Relaxed surfaces of Sr4Ga8Ge15 (R3)

Miller indices refer to the conventional cell with roughly a = 15.1 Å, c = 18.5 Å. A slab's termination, or an adsorbate's site, needn't be the most stable one. Unless it was free, the lattice is the bulk crystal's, which may come from another functional.

A (02-21) slab (32 Ga, 60 Ge and 16 Sr atoms), relaxed in r2SCAN+rVV10 with the first 45 atoms held:
108
Lattice="15.1023 0 0 -7.566 13.0704 0 0 0 28.3594" pbc="T T F"
Ge 7.55 1.153 12.206
Ga 4.296 3.507 12.191
Ge 10.321 5.942 12.23
Ge 4.759 5.964 12.228
Ge 9.874 1.989 12.296
Sr 13.137 3.094 12.38
Ge 8.435 7.557 12.353
Sr 5.451 9.389 12.487
Ge 1.869 3.248 12.644
Ga -5.662 9.812 12.634
Ga 3.759 13.068 12.616
Ge 2.304 11.088 12.908
Sr -3.678 12.884 12.858
Ge -2.8 7.116 13.05
Ge 2.768 7.112 13.039
Ge -3.228 9.544 12.96
Ge -0.031 11.925 13.039
Ga 0.878 5.481 13.085
Ge 6.039 2.457 13.688
Ga 9.86 4.018 13.732
Ga 6.653 6.474 13.778
Ge 0.013 0.009 13.86
Sr -0.014 8.716 14.173
Ge 7.519 4.266 14.499
Ge 12.773 0.399 14.595
Ga 1.447 1.879 14.644
Ge 8.399 10.886 14.618
Ge 2.749 10.396 15.241
Ga 3.232 7.974 15.336
Ga -2.775 10.308 15.298
Sr 3.905 4.67 15.37
Ge 0.014 5.539 15.4
Ga -2.327 6.33 15.365
Ge -0.874 11.931 15.358
Sr 9.646 7.838 15.632
Ga 5.661 1.077 15.72
Ge 11.307 4.369 15.689
Ge 5.662 7.645 15.729
Ge 4.765 11.503 16.03
Ge 3.211 0.862 16.069
Sr 9.693 1.082 16.12
Ga 12.818 2.439 16.085
Ga 6.635 9.881 16.052
Ge -4.796 11.473 16.121
Ge 0.06 3.237 16.18
Ge 7.535 4.177 7.836
Sr 0.139 0.111 8.303
Ge 8.462 1.924 8.34
Ge 5.401 4.79 8.647
Ge 2.667 1.841 8.665
Ga 8.76 6.089 8.66
Ge 7.993 9.981 8.773
Ge -0.667 3.277 9.022
Ga 12.469 1.889 9.383
Ga 5.583 10.528 9.418
Ge 3.729 8.982 9.454
Ga -4.298 12.672 9.578
Ge -2.042 11.956 9.666
Ga 6.589 1.136 9.847
Ge 4.662 2.73 9.809
Ga -1.894 5.148 9.835
Sr 1.242 11.601 9.754
Ge 10.238 2.797 9.886
Ge 10.749 5.269 9.88
Ga 5.177 6.996 9.892
Sr 2.234 5.268 10.032
Ge 7.553 7.815 9.96
Sr -4.005 8.755 9.968
Ge -0.084 8.595 10.443
Ge 5.17 12.752 10.538
Ga 1.022 2.151 10.588
Ge -6.102 11.294 10.683
Sr 7.511 4.18 11.215
Ge 15.026 0.023 11.436
Ga 2.23 8.972 11.454
Ga -1.422 10.447 11.512
Ge -0.864 6.541 11.595
Ge 1.41 7.013 16.832
Ge -2.214 8.386 16.784
Ga 0.896 10.874 16.802
Ge 7.524 4.236 16.95
Sr 7.425 13.03 17.12
Ga 6.182 6.178 17.693
Ge 6.682 2.079 17.816
Ga 9.835 4.457 17.765
Ge -0.029 8.763 17.956
Sr -2.105 4.978 18.322
Sr 3.802 9.063 18.344
Ge 2.758 1.68 18.435
Ge 12.193 1.665 18.413
Ga 2.143 5.31 18.419
Ge 7.644 9.946 18.427
Sr -1.687 11.775 18.355
Ga 4.152 12.311 18.4
Ge 0.825 3.238 18.54
Ga -3.92 8.668 18.5
Ge -5.121 10.813 18.501
Ge 4.697 3.14 18.763
Ge 7.871 7.549 18.811
Ge 1.729 11.947 18.89
Ge 10.019 6.657 19.008
Ga 8.815 1.263 19.146
Ge 4.391 5.45 19.243
Ge 10.506 2.986 19.679
Ga -0.854 1.781 19.756
Ge 6.04 11.239 19.804
Ga -5.604 12.84 19.79
Ge 7.403 12.905 20.987

A (11-20) slab (32 Ga, 60 Ge and 16 Sr atoms), relaxed in r2SCAN+rVV10 with the first 47 atoms held:
108
Lattice="10.6737 0 0 0.021 15.1023 0 0 0 30.02" pbc="T T F"
Ge 1.235 2.324 11.945
Ga 9.416 2.314 11.94
Ge 4.104 5.222 11.94
Ga 6.589 5.234 11.94
Ge 3.373 7.547 12.348
Ge 1.975 0.007 12.361
Ge 7.238 7.573 12.424
Ge 8.808 15.076 12.425
Ge 5.295 9.056 12.805
Ge 0.078 13.594 12.802
Sr 8.075 11.186 12.902
Ge 8.003 3.784 13.336
Ga 2.66 3.774 13.35
Sr 2.659 11.21 13.653
Ga 10.659 8.993 13.911
Ga 5.381 13.648 13.92
Ge 1.976 7.565 14.356
Ge 8.66 7.623 14.395
Ge 7.378 15.032 14.39
Ge 3.403 15.084 14.36
Ge 4.129 2.324 14.734
Ge 1.214 5.231 14.731
Ga 6.654 2.275 14.773
Ga 9.361 5.284 14.776
Ga 0.025 13.198 15.244
Ga 5.341 9.434 15.261
Sr 10.252 2.086 15.368
Sr 5.57 5.402 15.586
Ge 10.664 10.764 15.665
Ge 5.37 11.884 15.671
Ge 3.321 8.405 16.245
Ge 2.048 14.237 16.245
Ge 7.346 8.447 16.322
Ge 8.696 14.207 16.315
Ge 3.351 2.767 17.041
Ge 1.995 4.784 17.035
Sr 5.342 0.007 17.133
Ge 7.307 2.782 17.133
Ge 8.715 4.771 17.133
Sr 0.01 7.55 17.133
Ga 1.963 10.308 17.133
Ge 8.733 10.339 17.139
Ge 3.393 12.327 17.133
Ge 7.303 12.322 17.147
Ga 2.037 0.899 17.995
Ga 3.307 6.64 18.004
Ga 8.615 0.886 18.105
Ge 5.351 4.753 7.802
Ga 5.355 2.321 8.118
Ga 0.214 5.886 8.116
Ge 2.355 7.005 8.403
Sr 0.036 9.698 8.428
Ge 0.008 3.489 8.456
Sr 5.354 13.087 8.451
Ge 7.25 0.825 8.661
Ge 3.489 0.901 8.737
Ge 8.821 6.567 9.044
Ge 1.908 12.512 9.007
Ge 7.21 10.375 9.426
Ge 7.185 4.754 9.533
Ge 3.424 4.889 9.461
Sr 5.355 7.568 9.545
Ge 8.713 12.251 9.507
Sr 10.664 0.066 9.634
Ga 2.093 2.742 9.606
Ge 8.594 2.708 9.573
Ge 2.978 10.639 10.142
Ga 3.218 14.187 10.44
Ga 2.022 8.393 10.473
Ga 7.473 14.214 10.523
Ga 8.533 8.512 10.552
Ga 0.236 11.916 10.909
Ga 5.222 10.854 11.073
Sr 0.611 5.584 11.439
Ge 10.668 9.454 11.514
Ge 5.335 13.28 11.523
Sr 5.421 1.81 11.609
Ga 7.438 6.687 18.104
Ga 5.302 3.194 18.496
Ga 0.028 4.302 18.468
Sr 5.076 9.726 18.735
Sr 0.286 12.918 18.815
Ge 10.672 1.865 18.953
Ge 5.36 5.649 18.966
Ge 1.305 9.883 19.522
Ga 9.493 9.926 19.522
Ge 4.134 12.819 19.497
Ga 6.624 12.814 19.532
Ge 3.465 0.072 19.908
Ge 1.987 7.542 19.981
Ge 8.826 7.559 19.987
Ge 7.227 0.086 20.069
Sr 2.594 3.36 20.319
Ge 0.07 6.024 20.349
Sr 7.983 3.554 20.352
Ge 5.307 1.642 20.513
Ge 8.123 11.425 20.933
Ga 2.719 11.361 20.999
Ga 5.946 6.533 21.201
Ga 10.268 1.003 21.266
Ge 3.826 7.703 21.617
Ge 1.801 15.093 21.673
Ga 6.882 9.536 22.056
Ge 4.413 9.915 22.084
Ga 9.393 13.278 22.105
Ge 1.164 12.887 22.161
Ge 8.182 0.381 22.39
Ge 7.998 7.242 22.378
